Relaxed point defects in IrGe4 (P3121)

Each is one defect in a periodic cell, named by the atoms that it adds and removes. Nearby atoms may have rearranged, and its site needn't be the most stable one. Unless it was free, the lattice is the bulk crystal's, which may come from another functional.

One interstitial Ni atom (Ge72Ir18Ni), relaxed in r2SCAN with the lattice free:
91
Lattice="9.3756 5.4021 -0.0087 -0.0017 10.8072 -0.03 0.0105 -0.0435 15.6455" pbc="T T T"
Ge 2.282 11.962 0.285
Ge 8.544 12.015 0.332
Ge 5.463 6.627 0.351
Ge 4.345 3.473 1.159
Ge 9.13 5.812 1.306
Ge 2.888 5.912 1.25
Ge 1.187 8.739 1.261
Ge 7.428 8.732 1.262
Ge 5.994 11.257 1.279
Ge 0.85 4.169 2.044
Ni 2.462 2.57 2.232
Ge 4.062 9.387 2.194
Ge 7.192 14.802 2.187
Ir 5.114 5.428 2.563
Ir 1.959 10.755 2.596
Ir 8.205 10.827 2.563
Ge 0.968 6.811 2.973
Ge 7.196 6.827 2.971
Ge 4.172 12.082 3.023
Ge 2.929 4.885 3.872
Ge 4.328 7.464 3.897
Ge 6.081 10.334 3.933
Ge 7.452 12.875 3.881
Ge 9.111 15.768 3.865
Ge 1.245 1.963 4.107
Ge 5.451 4.2 4.798
Ge 2.323 9.594 4.812
Ge 8.63 9.599 4.782
Ir 2.144 7.083 5.189
Ir 8.389 7.102 5.201
Ir 5.291 12.488 5.207
Ge 6.124 8.184 5.58
Ge 9.253 13.59 5.565
Ge 3.048 2.745 5.682
Ge 0.751 5.381 6.503
Ge 3.593 5.378 6.486
Ge 6.979 5.379 6.501
Ge 0.462 10.774 6.491
Ge 3.868 10.769 6.503
Ge 6.745 10.787 6.512
Ge 3.01 7.975 7.404
Ge 9.253 7.987 7.423
Ge 6.134 13.386 7.415
Ir 2.15 3.671 7.833
Ir 5.277 9.071 7.798
Ir 8.395 14.476 7.783
Ge 5.454 6.569 8.192
Ge 2.327 11.969 8.179
Ge 8.588 11.968 8.173
Ge 4.339 3.312 9.124
Ge 2.908 5.789 9.108
Ge 9.155 5.788 9.11
Ge 1.213 8.716 9.084
Ge 7.46 8.713 9.1
Ge 6.031 11.191 9.1
Ge 0.95 3.972 10.036
Ge 4.071 9.374 10.005
Ge 7.201 14.781 9.996
Ir 5.123 5.39 10.408
Ir 1.994 10.789 10.394
Ir 8.248 10.788 10.391
Ge 0.956 6.805 10.777
Ge 7.2 6.8 10.79
Ge 4.073 12.2 10.776
Ge 1.206 2.054 11.717
Ge 2.91 4.989 11.705
Ge 4.334 7.469 11.701
Ge 6.032 10.386 11.697
Ge 7.462 12.865 11.686
Ge 9.153 15.789 11.677
Ge 5.457 4.199 12.618
Ge 2.327 9.617 12.616
Ge 8.568 9.602 12.601
Ir 2.143 7.116 12.995
Ir 8.388 7.099 13.006
Ir 5.273 12.502 12.985
Ge 3.006 2.787 13.386
Ge 6.121 8.188 13.394
Ge 9.247 13.597 13.375
Ge 0.722 5.414 14.271
Ge 3.61 5.414 14.291
Ge 6.983 5.384 14.317
Ge 0.443 10.781 14.295
Ge 3.886 10.788 14.283
Ge 6.724 10.787 14.309
Ge 2.995 7.98 15.234
Ge 9.243 7.986 15.201
Ge 6.135 13.375 15.192
Ir 2.12 3.741 15.538
Ir 5.262 9.088 15.615
Ir 8.382 14.474 15.602
